Relaxed structures from a DFT study of these cases:
- Si vacancy in Mo5Si3 (I4/mcm)
- interstitial Mo in Mo5Si3 (I4/mcm)
- Si on Mo's site in Mo5Si3 (I4/mcm)
- Mo on Si's site in Mo5Si3 (I4/mcm)
- Mo on Si's site paired with interstitial Si in Mo5Si3 (I4/mcm)
- Mo vacancy in Mo5Si3 (I4/mcm)

They can include metastable forms and reference structures, such as a clean host or a free molecule. Learned potentials proposed many of the starting structures, and made any amorphous part.

A periodic cell (80 Mo and 48 Si atoms), relaxed in r2SCAN:
128
Lattice="9.6412 -9.6412 0 -9.6412 -9.6412 0 9.6412 0 -9.7875" pbc="T T T"
Si 4.821 -14.462 -8.564
Mo 9.641 -14.462 -8.564
Si 0 -9.641 -8.564
Mo 4.821 -9.641 -8.564
Si 9.641 -9.641 -8.564
Mo 14.462 -9.641 -8.564
Si 4.821 -4.821 -8.564
Mo 9.641 -4.821 -8.564
Si 6.432 -17.671 -7.341
Mo 8.899 -17.124 -7.341
Mo 6.979 -15.204 -7.341
Mo 2.662 -13.72 -7.341
Mo 12.303 -13.72 -7.341
Si 8.03 -12.851 -7.341
Mo 5.562 -12.303 -7.341
Mo 0.742 -11.8 -7.341
Mo 10.383 -11.799 -7.341
Si 3.21 -11.252 -7.341
Si 12.851 -11.252 -7.341
Mo 7.483 -10.383 -7.341
Mo 2.158 -8.899 -7.341
Mo 11.8 -8.899 -7.341
Si 6.432 -8.03 -7.341
Mo 8.899 -7.483 -7.341
Mo 4.079 -6.979 -7.341
Mo 13.72 -6.979 -7.341
Si 1.611 -6.432 -7.341
Si 11.252 -6.432 -7.341
Mo 6.979 -5.562 -7.341
Si 8.03 -3.209 -7.341
Mo 5.562 -2.662 -7.341
Mo 7.483 -0.742 -7.341
Si 4.821 -14.462 -6.117
Mo 9.641 -14.462 -6.117
Si 0 -9.641 -6.117
Mo 4.821 -9.641 -6.117
Si 9.641 -9.641 -6.117
Mo 14.462 -9.641 -6.117
Si 4.821 -4.821 -6.117
Mo 9.641 -4.821 -6.117
Mo 5.562 -16.62 -4.894
Mo 2.662 -15.204 -4.894
Mo 6.979 -13.72 -4.894
Si 1.611 -12.851 -4.894
Mo 4.079 -12.303 -4.894
Mo -0.742 -11.8 -4.894
Mo 8.899 -11.8 -4.894
Si 6.432 -11.252 -4.894
Mo 2.158 -10.383 -4.894
Mo 11.8 -10.383 -4.894
Mo -2.158 -8.899 -4.894
Mo 7.483 -8.899 -4.894
Si 3.209 -8.03 -4.894
Si 12.851 -8.03 -4.894
Mo 0.742 -7.483 -4.894
Mo 10.383 -7.483 -4.894
Mo 5.562 -6.979 -4.894
Si -1.611 -6.432 -4.894
Si 8.03 -6.432 -4.894
Mo 2.662 -5.562 -4.894
Mo 6.979 -4.079 -4.894
Si 1.611 -3.209 -4.894
Mo 4.079 -2.662 -4.894
Si 6.432 -1.611 -4.894
Mo 0 -14.462 -3.67
Si 4.821 -14.462 -3.67
Mo -4.821 -9.641 -3.67
Si 0 -9.641 -3.67
Mo 4.821 -9.641 -3.67
Si 9.641 -9.641 -3.67
Mo 0 -4.821 -3.67
Si 4.821 -4.821 -3.67
Mo 2.158 -18.541 -2.447
Mo 4.079 -16.62 -2.447
Si 1.611 -16.073 -2.447
Mo 2.662 -13.72 -2.447
Si -1.611 -12.851 -2.447
Si 8.03 -12.851 -2.447
Mo -4.079 -12.303 -2.447
Mo 5.562 -12.303 -2.447
Mo 0.742 -11.8 -2.447
Si 3.209 -11.252 -2.447
Mo -2.158 -10.383 -2.447
Mo 7.483 -10.383 -2.447
Mo 2.158 -8.899 -2.447
Si -3.21 -8.03 -2.447
Si 6.432 -8.03 -2.447
Mo -0.742 -7.483 -2.447
Mo 8.899 -7.483 -2.447
Mo 4.079 -6.979 -2.447
Si 1.611 -6.432 -2.447
Mo -2.662 -5.562 -2.447
Mo 6.979 -5.562 -2.447
Mo 2.662 -4.079 -2.447
Mo 0.742 -2.158 -2.447
Si 3.209 -1.611 -2.447
Mo 0 -14.462 -1.223
Si 4.821 -14.462 -1.223
Mo -4.821 -9.641 -1.223
Si 0 -9.641 -1.223
Mo 4.821 -9.641 -1.223
Si 9.641 -9.641 -1.223
Mo 0 -4.821 -1.223
Si 4.821 -4.821 -1.223
Mo 0.742 -17.124 0
Si -1.611 -16.073 0
Mo 2.662 -15.204 0
Mo -2.662 -13.72 0
Si 1.611 -12.851 0
Mo -5.562 -12.303 0
Mo 4.079 -12.303 0
Mo -0.742 -11.8 0
Si -3.21 -11.252 0
Si 6.432 -11.252 0
Mo -7.483 -10.383 0
Mo 2.158 -10.383 0
Mo -2.158 -8.899 0
Mo 7.483 -8.899 0
Si -6.432 -8.03 0
Si 3.209 -8.03 0
Mo 0.742 -7.483 0
Mo -4.079 -6.979 0
Mo 5.562 -6.979 0
Si -1.611 -6.432 0
Mo 2.662 -5.562 0
Mo -2.662 -4.079 0
Si 1.611 -3.209 0
Mo -0.742 -2.158 0

A periodic cell (79 Mo and 48 Si atoms), relaxed in r2SCAN:
127
Lattice="9.6412 -9.6412 0 -9.6412 -9.6412 0 9.6412 0 -9.7875" pbc="T T T"
Mo 10.401 -17.121 -9.777
Mo 12.299 -15.223 -9.777
Mo 6.979 -13.7 -9.777
Mo 4.074 -12.302 -9.786
Mo 13.718 -12.305 -9.786
Mo 8.878 -11.802 -9.777
Si 6.421 -11.243 -9.777
Mo 2.158 -10.386 -9.787
Mo 11.796 -10.383 -9.786
Mo 7.48 -8.896 -9.786
Mo 17.124 -8.899 -9.786
Si 3.216 -8.039 -9.777
Mo 5.563 -6.98 -9.786
Mo 15.202 -6.977 -9.786
Si 8.038 -16.063 -9.749
Si 11.24 -12.86 -9.749
Si 4.811 -14.455 -8.567
Si 0.005 -9.649 -8.567
Mo 4.819 -9.641 -8.556
Si 9.633 -9.633 -8.567
Mo 14.46 -9.641 -8.569
Si 4.826 -4.827 -8.567
Mo 9.639 -4.82 -8.595
Mo 9.639 -14.462 -8.413
Mo 8.913 -17.129 -7.354
Mo 6.972 -15.188 -7.354
Mo 12.307 -13.735 -7.353
Mo 10.366 -11.794 -7.354
Si 6.427 -17.673 -7.335
Mo 2.653 -13.716 -7.347
Mo 5.587 -12.307 -7.334
Mo 0.744 -11.807 -7.347
Si 3.21 -11.25 -7.341
Si 12.851 -11.249 -7.335
Mo 7.485 -10.409 -7.334
Mo 2.153 -8.873 -7.334
Mo 11.795 -8.899 -7.341
Si 6.428 -8.032 -7.34
Mo 8.893 -7.475 -7.347
Mo 4.051 -6.975 -7.334
Mo 13.718 -6.976 -7.341
Si 11.246 -6.427 -7.348
Mo 6.985 -5.566 -7.347
Si 8.033 -3.214 -7.348
Mo 5.561 -2.665 -7.341
Mo 7.484 -0.742 -7.341
Si 8.095 -12.917 -7.159
Si 1.542 -6.364 -7.159
Si 4.804 -14.462 -6.117
Si -0.002 -9.655 -6.117
Mo 4.819 -9.641 -6.112
Si 9.639 -9.627 -6.117
Mo 14.46 -9.641 -6.123
Si 4.833 -4.82 -6.117
Mo 9.639 -4.82 -6.117
Si 8.095 -16.006 -5.076
Si 11.183 -12.917 -5.076
Mo 5.587 -16.616 -4.9
Mo 2.653 -15.207 -4.888
Mo 6.972 -13.735 -4.881
Si 1.605 -12.855 -4.887
Mo 4.077 -12.306 -4.893
Mo -0.748 -11.807 -4.888
Mo 8.912 -11.794 -4.881
Si 6.428 -11.25 -4.9
Mo 2.154 -10.383 -4.893
Mo 11.794 -10.409 -4.9
Mo -2.157 -8.873 -4.9
Mo 7.484 -8.899 -4.893
Si 3.21 -8.032 -4.9
Si 12.851 -8.032 -4.894
Mo 0.725 -7.488 -4.881
Mo 10.385 -7.475 -4.888
Mo 5.561 -6.976 -4.893
Si 8.033 -6.427 -4.887
Mo 2.666 -5.547 -4.88
Mo 6.985 -4.074 -4.888
Mo 4.051 -2.665 -4.9
Si 6.428 -1.609 -4.894
Mo -0.002 -4.821 -3.821
Si 4.811 -14.468 -3.668
Mo -4.822 -9.641 -3.678
Si -0.009 -9.648 -3.668
Mo 4.819 -9.641 -3.665
Si 9.646 -9.633 -3.668
Si 4.826 -4.813 -3.668
Mo -0.002 -14.462 -3.64
Si 8.038 -12.86 -2.486
Si -3.22 -8.039 -2.458
Mo -0.763 -7.48 -2.458
Si 1.599 -6.421 -2.485
Mo -2.662 -5.582 -2.458
Mo 2.658 -4.059 -2.458
Mo 0.76 -2.161 -2.458
Si 3.217 -1.602 -2.458
Mo 2.158 -18.537 -2.448
Mo 4.074 -16.621 -2.448
Si 1.6 -16.064 -2.409
Mo 2.654 -13.725 -2.433
Si -1.604 -12.859 -2.409
Mo -4.078 -12.302 -2.448
Mo 5.561 -12.305 -2.449
Mo 0.735 -11.806 -2.433
Si 3.205 -11.255 -2.441
Mo -2.162 -10.386 -2.448
Mo 7.483 -10.383 -2.449
Mo 2.154 -8.899 -2.449
Si 6.433 -8.027 -2.441
Mo 8.903 -7.476 -2.433
Mo 4.077 -6.976 -2.449
Mo 6.984 -5.557 -2.433
Mo -0.002 -4.82 -1.321
Si 4.819 -14.465 -1.224
Mo -4.822 -9.641 -1.224
Si -0.005 -9.641 -1.224
Mo 4.819 -9.641 -1.224
Si 9.643 -9.641 -1.224
Si 4.819 -4.817 -1.223
Mo -0.002 -14.461 -1.127
Si 6.433 -11.255 -0.006
Si 3.205 -8.027 -0.007
Mo 0.735 -7.476 -0.014
Si -1.604 -6.423 -0.038
Mo 2.654 -5.557 -0.014
Mo -2.658 -4.084 -0.014
Si 1.601 -3.218 -0.038
Mo -0.739 -2.165 -0.014

A periodic cell (79 Mo and 48 Si atoms), relaxed in r2SCAN:
127
Lattice="9.6412 -9.6412 0 -9.6412 -9.6412 0 9.6412 0 -9.7875" pbc="T T T"
Si 8.03 -16.079 -9.773
Mo 4.072 -12.298 -9.779
Si 16.076 -11.254 -9.772
Mo 11.797 -10.396 -9.772
Mo 17.123 -8.899 -9.785
Si 3.204 -8.033 -9.776
Mo 10.385 -7.477 -9.774
Mo 15.199 -6.978 -9.785
Mo 12.3 -5.562 -9.785
Mo 6.978 -4.083 -9.781
Si 11.249 -3.215 -9.782
Si 4.814 -14.457 -8.562
Mo 9.64 -14.463 -8.566
Si -0.002 -9.636 -8.56
Mo 4.824 -9.648 -8.569
Si 9.64 -9.64 -8.565
Mo 14.462 -9.637 -8.563
Si 4.816 -4.817 -8.565
Mo 9.633 -4.824 -8.562
Mo 5.571 -12.3 -7.362
Mo 0.724 -11.791 -7.35
Mo 2.155 -8.894 -7.394
Si 6.432 -17.665 -7.328
Mo 8.909 -17.136 -7.331
Mo 6.97 -15.198 -7.339
Mo 2.652 -13.701 -7.327
Mo 12.304 -13.723 -7.336
Si 8.032 -12.851 -7.343
Mo 10.383 -11.802 -7.34
Si 12.853 -11.252 -7.34
Si 3.195 -11.233 -7.299
Mo 7.484 -10.378 -7.342
Mo 11.801 -8.899 -7.34
Si 6.422 -8.036 -7.329
Mo 8.891 -7.48 -7.336
Mo 4.081 -6.981 -7.338
Mo 13.715 -6.97 -7.337
Si 1.612 -6.43 -7.335
Si 11.251 -6.423 -7.337
Mo 6.98 -5.569 -7.347
Si 8.016 -3.208 -7.333
Mo 5.561 -2.66 -7.332
Mo 7.493 -0.726 -7.33
Mo 9.635 -14.465 -6.114
Si 4.805 -14.439 -6.114
Si 0.097 -9.67 -6.096
Mo 4.819 -9.673 -6.117
Si 9.644 -9.642 -6.117
Mo 14.461 -9.637 -6.117
Si 4.821 -4.825 -6.116
Mo 9.646 -4.802 -6.113
Si 3.207 -17.662 -4.893
Mo 5.561 -16.612 -4.893
Mo 2.648 -15.184 -4.894
Mo 6.959 -13.709 -4.894
Si 1.633 -12.763 -4.894
Mo 4.107 -12.266 -4.894
Mo -0.719 -11.792 -4.894
Mo 8.917 -11.804 -4.894
Si -3.199 -11.248 -4.894
Si 6.463 -11.249 -4.894
Mo 11.805 -10.386 -4.894
Mo -2.144 -8.897 -4.894
Mo 7.486 -8.895 -4.894
Si 3.138 -8.179 -4.893
Mo 0.759 -7.498 -4.894
Mo 10.379 -7.484 -4.894
Mo 5.52 -6.999 -4.894
Si -1.613 -6.435 -4.894
Si 8.023 -6.424 -4.894
Mo 2.671 -5.593 -4.894
Mo 6.966 -4.09 -4.894
Si 1.616 -3.222 -4.894
Mo 4.077 -2.663 -4.894
Mo 0.004 -14.443 -3.674
Si 4.805 -14.439 -3.673
Si 0.096 -9.671 -3.691
Mo 4.819 -9.673 -3.67
Mo -4.822 -9.637 -3.67
Si 9.644 -9.642 -3.67
Mo -0.006 -4.824 -3.673
Si 4.821 -4.825 -3.671
Mo 4.074 -16.612 -2.45
Mo 2.652 -13.701 -2.46
Si -1.625 -12.849 -2.455
Mo -4.08 -12.301 -2.455
Si 3.195 -11.233 -2.487
Mo -2.148 -10.367 -2.458
Si -3.209 -8.023 -2.459
Si 6.422 -8.036 -2.458
Mo -0.732 -7.495 -2.456
Mo 8.891 -7.48 -2.451
Si 1.612 -6.431 -2.452
Mo 2.663 -4.082 -2.451
Mo 2.16 -18.54 -2.447
Si 1.61 -16.065 -2.45
Si 8.032 -12.851 -2.445
Mo 5.571 -12.3 -2.425
Mo 0.724 -11.791 -2.437
Mo 7.485 -10.378 -2.445
Mo 2.155 -8.894 -2.393
Mo 4.081 -6.981 -2.45
Mo -2.671 -5.557 -2.448
Mo 6.98 -5.569 -2.44
Mo 0.742 -2.161 -2.447
Si 3.212 -1.611 -2.447
Mo -0.009 -14.465 -1.226
Si 4.814 -14.458 -1.225
Mo -4.82 -9.637 -1.224
Si -0.002 -9.636 -1.227
Mo 4.824 -9.648 -1.218
Si 9.64 -9.64 -1.222
Mo -0.001 -4.822 -1.221
Si 4.816 -4.817 -1.222
Mo 0.744 -17.118 -0.013
Mo 2.659 -15.203 -0.003
Mo -2.663 -13.724 -0.006
Si 1.608 -12.856 -0.005
Mo 4.072 -12.298 -0.008
Mo -0.743 -11.802 0
Si -3.207 -11.254 -0.015
Mo -7.485 -10.396 -0.015
Mo -2.159 -8.899 -0.002
Si 3.204 -8.033 -0.011
Mo -4.084 -6.978 -0.002
Si -1.611 -6.438 -0.014
Mo -0.743 -2.161 0

A periodic cell (80 Mo and 47 Si atoms), relaxed in r2SCAN:
127
Lattice="9.6412 -9.6412 0 -9.6412 -9.6412 0 9.6412 0 -9.7875" pbc="T T T"
Si 8.031 -16.073 -9.779
Mo 6.977 -13.722 -9.785
Mo 4.081 -12.306 -9.785
Mo 8.897 -11.803 -9.783
Si 6.433 -11.251 -9.779
Mo 2.162 -10.386 -9.784
Mo 17.121 -8.896 -9.784
Si 12.851 -8.031 -9.779
Mo 10.387 -7.48 -9.783
Mo 15.202 -6.977 -9.785
Mo 12.306 -5.56 -9.785
Si 11.252 -3.209 -9.779
Mo 9.642 -14.458 -8.565
Si 0 -9.641 -8.566
Mo 4.817 -9.641 -8.566
Si 9.642 -9.641 -8.566
Mo 14.466 -9.641 -8.566
Si 4.821 -4.821 -8.604
Mo 9.642 -4.824 -8.566
Si 4.821 -14.462 -8.528
Si 12.851 -11.252 -7.352
Si 6.433 -8.031 -7.352
Si 1.611 -6.432 -7.352
Si 8.031 -3.209 -7.352
Si 6.431 -17.668 -7.321
Mo 8.893 -17.122 -7.336
Mo 6.975 -15.197 -7.339
Mo 2.667 -13.727 -7.339
Mo 12.306 -13.722 -7.346
Si 8.027 -12.852 -7.321
Mo 5.556 -12.307 -7.339
Mo 0.75 -11.802 -7.336
Mo 10.387 -11.803 -7.348
Si 3.212 -11.256 -7.321
Mo 7.481 -10.39 -7.336
Mo 2.162 -8.896 -7.348
Mo 11.802 -8.892 -7.336
Mo 8.897 -7.479 -7.348
Mo 4.081 -6.977 -7.346
Mo 13.727 -6.975 -7.339
Si 11.257 -6.43 -7.321
Mo 6.977 -5.56 -7.346
Mo 5.561 -2.665 -7.346
Mo 7.48 -0.745 -7.348
Mo 9.643 -14.466 -6.119
Si 0 -9.641 -6.119
Mo 4.825 -9.64 -6.119
Si 9.642 -9.641 -6.119
Mo 14.458 -9.642 -6.119
Si 4.821 -4.821 -6.129
Mo 9.641 -4.816 -6.119
Si 4.821 -14.462 -6.001
Si 3.213 -17.658 -4.881
Mo 5.541 -16.611 -4.869
Si 8.018 -16.07 -4.881
Mo 2.672 -15.182 -4.869
Mo 6.97 -13.742 -4.869
Si 1.624 -12.854 -4.881
Si 11.254 -12.85 -4.9
Mo 4.101 -12.313 -4.869
Mo -0.742 -11.799 -4.897
Mo 8.895 -11.806 -4.891
Si 6.429 -11.265 -4.881
Mo 2.166 -10.388 -4.891
Mo 11.8 -10.383 -4.897
Mo -2.165 -8.894 -4.891
Mo 7.484 -8.899 -4.897
Si 3.209 -8.029 -4.9
Mo 0.743 -7.483 -4.896
Mo 10.389 -7.476 -4.891
Mo 5.561 -6.978 -4.897
Si 8.029 -6.432 -4.9
Mo 2.664 -5.56 -4.897
Mo 6.978 -4.081 -4.897
Mo 4.082 -2.663 -4.897
Si 6.433 -1.612 -4.9
Mo -0.007 -14.462 -3.672
Mo -4.82 -9.648 -3.672
Si 0.001 -9.641 -3.672
Mo 4.821 -9.634 -3.672
Si 9.642 -9.641 -3.672
Mo 0.008 -4.821 -3.672
Si 4.821 -4.821 -3.672
Mo 2.166 -18.535 -2.453
Mo 4.1 -16.611 -2.474
Si 1.624 -16.07 -2.462
Mo 2.672 -13.742 -2.474
Si 8.018 -12.854 -2.462
Mo 5.541 -12.313 -2.475
Mo 0.748 -11.806 -2.452
Si 3.213 -11.265 -2.462
Mo 7.477 -10.388 -2.452
Si -3.212 -8.017 -2.463
Mo -0.747 -7.476 -2.452
Mo -2.671 -5.541 -2.474
Si -1.612 -12.85 -2.443
Mo -4.081 -12.305 -2.446
Mo -2.157 -10.383 -2.447
Mo 2.158 -8.899 -2.447
Si 6.432 -8.029 -2.443
Mo 8.899 -7.483 -2.447
Mo 4.081 -6.978 -2.446
Si 1.613 -6.432 -2.443
Mo 6.978 -5.56 -2.446
Mo 2.664 -4.081 -2.446
Mo 0.743 -2.158 -2.447
Si 3.21 -1.612 -2.443
Si 4.821 -14.462 -1.342
Mo -0.001 -14.466 -1.225
Mo -4.816 -9.642 -1.225
Si 0.001 -9.641 -1.225
Mo 4.817 -9.64 -1.225
Si 9.642 -9.641 -1.225
Mo 0.002 -4.816 -1.225
Si 4.821 -4.821 -1.215
Mo 0.749 -17.122 -0.008
Mo 2.667 -15.197 -0.004
Si 1.615 -12.852 -0.022
Mo 4.086 -12.308 -0.005
Si 6.431 -11.256 -0.023
Mo 2.161 -10.39 -0.008
Mo -2.16 -8.892 -0.008
Si -6.43 -8.026 -0.022
Mo -4.085 -6.975 -0.005
Si -1.614 -6.43 -0.023
Mo -2.666 -4.085 -0.004
Mo -0.749 -2.16 -0.008

A periodic cell (80 Mo and 47 Si atoms), relaxed in r2SCAN:
127
Lattice="9.6412 -9.6412 0 -9.6412 -9.6412 0 9.6412 0 -9.7875" pbc="T T T"
Si 8.027 -16.068 -9.783
Si 11.247 -12.848 -9.783
Mo 13.713 -12.304 -9.773
Si 6.424 -11.245 -9.776
Mo 17.125 -8.893 -9.773
Si 12.848 -8.028 -9.781
Mo 6.979 -4.072 -9.786
Mo 8.893 -2.159 -9.786
Si 4.824 -14.454 -8.565
Mo 9.632 -14.453 -8.563
Si 0.002 -9.641 -8.563
Mo 4.818 -9.639 -8.553
Si 9.633 -9.645 -8.565
Mo 14.459 -9.639 -8.569
Si 4.82 -4.823 -8.563
Mo 9.642 -4.822 -8.565
Si 1.612 -6.433 -7.352
Si 6.43 -17.666 -7.338
Mo 8.901 -17.12 -7.337
Mo 6.978 -15.191 -7.337
Mo 2.663 -13.72 -7.347
Mo 12.299 -13.722 -7.337
Si 8.015 -12.836 -7.306
Mo 5.548 -12.287 -7.345
Mo 0.739 -11.8 -7.338
Mo 10.37 -11.799 -7.337
Si 3.206 -11.253 -7.344
Si 12.845 -11.251 -7.338
Mo 7.466 -10.369 -7.345
Mo 2.172 -8.904 -7.336
Mo 11.793 -8.901 -7.34
Si 6.432 -8.027 -7.344
Mo 8.899 -7.484 -7.347
Mo 4.083 -6.993 -7.336
Mo 13.721 -6.973 -7.34
Si 11.254 -6.434 -7.337
Mo 6.979 -5.56 -7.339
Si 8.03 -3.209 -7.34
Mo 5.561 -2.66 -7.339
Mo 7.48 -0.74 -7.339
Mo 9.647 -14.468 -6.12
Si 4.829 -14.434 -6.114
Mo 4.902 -9.724 -6.09
Si 0 -9.638 -6.118
Si 9.613 -9.65 -6.114
Mo 14.458 -9.637 -6.118
Si 4.817 -4.821 -6.118
Mo 9.642 -4.822 -6.118
Mo 5.561 -16.604 -4.895
Si 8.028 -16.062 -4.895
Mo 2.67 -15.196 -4.895
Mo 7.003 -13.675 -4.895
Si 1.623 -12.857 -4.895
Si 11.241 -12.849 -4.895
Mo 4.104 -12.252 -4.895
Mo -0.738 -11.799 -4.895
Mo 8.855 -11.825 -4.895
Mo 2.162 -10.393 -4.895
Mo 11.783 -10.382 -4.895
Mo -2.161 -8.89 -4.895
Mo 7.43 -8.926 -4.895
Si 3.257 -8.078 -4.895
Si 12.846 -8.026 -4.895
Mo 0.766 -7.486 -4.895
Mo 10.375 -7.491 -4.895
Mo 5.573 -6.983 -4.895
Si 8.036 -6.444 -4.895
Mo 2.664 -5.588 -4.895
Mo 6.978 -4.083 -4.895
Mo 4.069 -2.66 -4.895
Si 6.428 -1.608 -4.895
Mo 0 -14.463 -3.672
Si 4.829 -14.434 -3.676
Mo 4.902 -9.724 -3.699
Mo -4.825 -9.637 -3.672
Si 0 -9.638 -3.671
Si 9.613 -9.65 -3.676
Mo 0.006 -4.827 -3.669
Si 4.817 -4.821 -3.671
Si 1.613 -16.075 -2.453
Si 8.015 -12.836 -2.483
Mo -4.08 -12.301 -2.45
Mo 0.739 -11.8 -2.451
Mo -2.161 -10.382 -2.45
Mo 2.172 -8.904 -2.454
Si -3.211 -8.025 -2.452
Mo -0.74 -7.479 -2.453
Mo 4.083 -6.993 -2.454
Mo 6.979 -5.56 -2.451
Mo -2.663 -5.55 -2.452
Mo 2.658 -4.081 -2.453
Mo 0.729 -2.158 -2.452
Si 3.204 -1.61 -2.452
Mo 2.152 -18.542 -2.45
Mo 4.079 -16.614 -2.45
Mo 2.663 -13.72 -2.442
Si -1.612 -12.851 -2.449
Mo 5.548 -12.287 -2.445
Si 3.206 -11.253 -2.445
Mo 7.466 -10.369 -2.445
Si 6.433 -8.027 -2.445
Mo 8.899 -7.484 -2.442
Si 1.612 -6.433 -2.438
Mo 0.001 -14.463 -1.225
Si 4.824 -14.454 -1.225
Mo -4.824 -9.639 -1.22
Si 0.002 -9.641 -1.226
Mo 4.818 -9.639 -1.237
Si 9.633 -9.645 -1.225
Mo -0.009 -4.812 -1.227
Si 4.82 -4.823 -1.227
Mo 0.738 -17.124 0
Mo 2.661 -15.201 0
Mo -2.662 -13.714 -0.003
Mo -5.569 -12.304 -0.017
Mo -0.749 -11.8 -0.003
Si 6.424 -11.245 -0.013
Mo -7.483 -10.381 -0.001
Mo 2.159 -10.381 -0.001
Mo -2.158 -8.893 -0.017
Si -6.435 -8.028 -0.009
Mo 0.738 -7.482 -0.002
Mo -4.082 -6.98 -0.002
Mo 5.56 -6.98 -0.001
Si -1.615 -6.427 -0.007
Mo 2.661 -5.559 -0.002
Si 1.606 -3.207 -0.007

A periodic cell (81 Mo and 47 Si atoms), relaxed in r2SCAN:
128
Lattice="9.6412 -9.6412 0 -9.6412 -9.6412 0 9.6412 0 -9.7875" pbc="T T T"
Mo 10.384 -17.116 -9.779
Si 8.029 -16.067 -9.785
Mo 12.295 -15.205 -9.78
Si 11.246 -12.85 -9.785
Mo 13.707 -12.301 -9.766
Mo 2.161 -10.382 -9.783
Mo 17.122 -8.886 -9.766
Si 3.212 -8.033 -9.784
Mo 5.561 -6.981 -9.784
Si 6.433 -11.254 -9.746
Si 4.809 -14.468 -8.572
Mo 9.615 -14.436 -8.552
Si 0 -9.641 -8.564
Mo 4.826 -9.647 -8.553
Si 9.648 -9.63 -8.572
Mo 14.469 -9.649 -8.572
Si 4.821 -4.821 -8.564
Mo 9.639 -4.818 -8.573
Mo 6.975 -15.206 -7.369
Mo 10.385 -11.796 -7.369
Si 6.432 -17.674 -7.342
Mo 8.898 -17.121 -7.342
Mo 2.649 -13.725 -7.346
Mo 12.301 -13.719 -7.342
Mo 5.503 -12.324 -7.337
Mo 0.736 -11.8 -7.342
Si 12.853 -11.253 -7.342
Si 3.197 -11.248 -7.34
Mo 7.504 -10.323 -7.337
Mo 2.153 -8.895 -7.341
Mo 11.807 -8.901 -7.345
Si 6.427 -8.018 -7.34
Mo 8.904 -7.47 -7.346
Mo 4.074 -6.974 -7.341
Mo 13.721 -6.986 -7.345
Si 1.602 -6.423 -7.344
Si 11.252 -6.431 -7.342
Mo 6.98 -5.556 -7.342
Si 8.031 -3.211 -7.346
Mo 5.566 -2.66 -7.347
Mo 7.481 -0.745 -7.347
Si 7.984 -12.805 -7.245
Si 4.801 -14.484 -6.126
Mo 9.63 -14.451 -6.122
Si -0.004 -9.641 -6.118
Mo 4.826 -9.647 -6.107
Si 9.663 -9.622 -6.126
Mo 14.467 -9.647 -6.121
Si 4.82 -4.817 -6.118
Mo 9.638 -4.817 -6.122
Mo 5.576 -16.632 -4.894
Mo 2.66 -15.209 -4.895
Mo 6.962 -13.854 -4.895
Si 1.598 -12.854 -4.895
Mo 4.036 -12.331 -4.895
Mo -0.743 -11.8 -4.895
Mo 9.033 -11.783 -4.895
Mo 6.564 -11.385 -4.893
Mo 2.151 -10.376 -4.895
Mo 11.811 -10.397 -4.894
Mo -2.162 -8.92 -4.894
Mo 7.51 -8.856 -4.895
Si 3.212 -8.032 -4.895
Si 12.857 -8.037 -4.894
Mo 0.741 -7.48 -4.895
Mo 10.388 -7.481 -4.894
Mo 5.555 -6.972 -4.895
Si -1.596 -6.466 -4.895
Si 8.033 -6.418 -4.895
Mo 2.659 -5.562 -4.895
Mo 6.979 -4.078 -4.894
Si 1.646 -3.225 -4.895
Mo 4.099 -2.659 -4.894
Si 6.435 -1.614 -4.894
Mo -0.003 -14.459 -3.667
Si 4.802 -14.484 -3.663
Mo -4.816 -9.647 -3.668
Si -0.004 -9.641 -3.671
Mo 4.826 -9.647 -3.682
Si 9.663 -9.622 -3.663
Mo -0.011 -4.81 -3.667
Si 4.821 -4.817 -3.671
Si 7.984 -12.805 -2.545
Mo 5.503 -12.324 -2.452
Mo 7.504 -10.323 -2.452
Mo 2.165 -18.542 -2.443
Mo 4.08 -16.627 -2.444
Si 1.611 -16.073 -2.447
Mo 2.65 -13.725 -2.443
Si -1.61 -12.852 -2.443
Mo -4.075 -12.302 -2.442
Mo 0.736 -11.8 -2.448
Si 3.197 -11.248 -2.449
Mo -2.161 -10.387 -2.442
Mo 2.153 -8.895 -2.448
Si -3.209 -8.033 -2.447
Si 6.427 -8.018 -2.449
Mo -0.743 -7.48 -2.447
Mo 8.904 -7.47 -2.443
Mo 4.074 -6.974 -2.448
Si 1.602 -6.423 -2.445
Mo -2.666 -5.565 -2.42
Mo 6.98 -5.557 -2.448
Mo 2.66 -4.077 -2.447
Mo 0.744 -2.155 -2.42
Si 3.212 -1.612 -2.447
Mo -0.003 -14.459 -1.216
Si 4.81 -14.468 -1.217
Mo -4.813 -9.649 -1.216
Si 0 -9.641 -1.225
Mo 4.827 -9.647 -1.236
Si 9.648 -9.63 -1.217
Mo -0.026 -4.795 -1.237
Si 4.821 -4.821 -1.225
Mo -2.664 -13.714 0
Mo -5.576 -12.301 -0.023
Mo -0.748 -11.797 0
Si 6.433 -11.254 -0.043
Mo 2.161 -10.382 -0.005
Mo -2.161 -8.886 -0.023
Si 3.212 -8.033 -0.006
Mo 0.743 -7.475 -0.01
Mo 5.561 -6.981 -0.005
Si -1.612 -6.425 -0.005
Mo 2.654 -5.564 -0.01
Mo -2.664 -4.073 -0.001
Si 1.605 -3.208 -0.004
Mo -0.748 -2.156 -0.001
